Relaxed structures: Fm-3m Al(100) on Cmcm Sr3Sn2O7(100)

4 cells of Al(100) on 1 of Sr3Sn2O7(100), with [01-1] along [001]; the film is strained by +2.9% and +1.5% in the plane and −2.1% along its normal. The learned potential PET-MAD placed the film on the substrate, for up to three pairs of terminations. DFT then relaxed up to 6 Å on each side of the interface, with the rest of the substrate held and the rest of the film rigid, and the same atoms of each slab alone.

The interface (24 Al, 28 O, 8 Sn and 12 Sr atoms), relaxed in r2SCAN+rVV10:
72
Lattice="5.7091 0 0 0 5.7909 0 0 0 44.8" pbc="T T F"
O 1.438 1.78 6.967
O 4.27 4.007 6.967
Sr 4.271 1.554 7.187
Sr 1.43 4.234 7.189
O 5.701 0.005 8.711
O 2.845 5.782 8.725
Sn 1.426 1.437 8.966
Sn 4.282 4.35 8.966
O 0.005 2.9 9.276
O 2.86 2.887 9.284
O 1.421 1.052 10.985
Sr 4.281 1.466 10.996
Sr 1.431 4.325 10.994
O 4.282 4.738 10.985
O 0 2.896 12.706
O 2.854 2.896 12.706
Sn 1.427 1.442 13.002
Sn 4.282 4.349 13.002
O 0 0 13.244
O 2.854 0 13.244
Sr 4.282 1.51 14.817
Sr 1.427 4.281 14.817
O 1.427 1.758 15.028
O 4.282 4.033 15.028
O 4.282 1.137 17.2
O 1.427 4.654 17.2
Sr 1.427 1.386 17.411
Sr 4.282 4.405 17.411
O 0 2.896 18.984
O 2.854 2.896 18.984
Sn 4.282 1.453 19.226
Sn 1.427 4.338 19.226
O 0 0 19.522
O 2.854 0 19.522
Sr 1.429 1.427 21.221
Sr 4.283 4.365 21.222
O 4.278 1.821 21.264
O 1.425 3.972 21.265
O 0.005 0.009 23.08
O 2.86 5.785 23.083
Sn 4.279 1.469 23.29
Sn 1.425 4.325 23.29
O 2.846 2.891 23.564
O 5.701 2.904 23.561
Sr 1.42 1.377 25.037
Sr 4.277 4.418 25.037
O 4.284 1.145 25.421
O 1.423 4.65 25.42
Al 4.279 1.365 27.255
Al 1.422 4.433 27.255
Al 1.422 1.623 28.114
Al 4.274 4.18 28.114
Al 2.847 0.008 29.819
Al 5.701 0.008 29.817
Al 2.846 2.904 30.001
Al 5.701 2.903 29.999
Al 4.273 1.432 31.923
Al 1.418 4.378 31.923
Al 1.419 1.431 31.975
Al 4.274 4.378 31.975
Al 2.846 0.01 33.978
Al 5.701 0.01 33.978
Al 2.846 2.905 33.978
Al 5.701 2.905 33.978
Al 1.417 1.457 35.955
Al 4.272 1.457 35.955
Al 1.417 4.352 35.955
Al 4.272 4.352 35.955
Al 2.843 0.006 37.95
Al 5.698 0.006 37.95
Al 2.843 2.902 37.95
Al 5.698 2.902 37.95

The slab of Cmcm Sr3Sn2O7(100) alone (28 O, 8 Sn and 12 Sr atoms), relaxed in r2SCAN+rVV10:
48
Lattice="5.7091 0 0 0 5.7909 0 0 0 32" pbc="T T F"
O 1.438 1.78 6.845
O 4.27 4.007 6.845
Sr 4.271 1.554 7.066
Sr 1.43 4.234 7.067
O 5.701 0.005 8.589
O 2.845 5.782 8.603
Sn 1.426 1.437 8.844
Sn 4.282 4.35 8.845
O 0.005 2.9 9.154
O 2.86 2.887 9.162
O 1.421 1.052 10.864
Sr 4.281 1.466 10.874
Sr 1.431 4.325 10.873
O 4.282 4.738 10.863
O 0 2.896 12.584
O 2.854 2.896 12.584
Sn 1.427 1.442 12.88
Sn 4.282 4.349 12.88
O 0 0 13.122
O 2.854 0 13.122
Sr 4.282 1.51 14.695
Sr 1.427 4.281 14.695
O 1.427 1.758 14.906
O 4.282 4.033 14.906
O 4.282 1.137 17.078
O 1.427 4.654 17.078
Sr 1.427 1.386 17.289
Sr 4.282 4.405 17.289
O 0 2.896 18.862
O 2.854 2.896 18.862
Sn 4.282 1.453 19.105
Sn 1.427 4.338 19.105
O 0 0 19.4
O 2.854 0 19.4
Sr 1.498 1.447 21.104
O 4.213 1.826 21.125
O 1.357 3.968 21.126
Sr 4.356 4.35 21.108
O 0.199 0.236 22.877
O 3.056 5.558 22.876
Sn 4.238 1.461 23.148
Sn 1.384 4.335 23.148
O 2.566 2.643 23.353
O 5.423 3.148 23.355
Sr 1.218 1.341 24.97
Sr 4.078 4.462 24.97
O 4.347 1.142 25.155
O 1.492 4.651 25.154

The strained slab of Fm-3m Al(100) alone (24 Al atoms), relaxed in r2SCAN+rVV10:
24
Lattice="5.7091 0 0 0 5.7909 0 0 0 23.04" pbc="T T F"
Al 1.414 1.46 6.427
Al 4.269 1.46 6.427
Al 1.414 4.356 6.427
Al 4.269 4.356 6.427
Al 2.841 0.013 8.418
Al 5.696 0.013 8.418
Al 2.841 2.908 8.418
Al 5.696 2.908 8.418
Al 1.415 1.461 10.486
Al 4.269 1.461 10.486
Al 1.415 4.356 10.486
Al 4.269 4.356 10.486
Al 2.842 0.013 12.511
Al 5.697 0.013 12.511
Al 2.842 2.909 12.511
Al 5.697 2.909 12.511
Al 1.414 1.461 14.488
Al 4.268 1.461 14.488
Al 1.414 4.356 14.488
Al 4.268 4.356 14.488
Al 2.84 0.01 16.483
Al 5.694 0.01 16.483
Al 2.84 2.906 16.483
Al 5.694 2.906 16.483
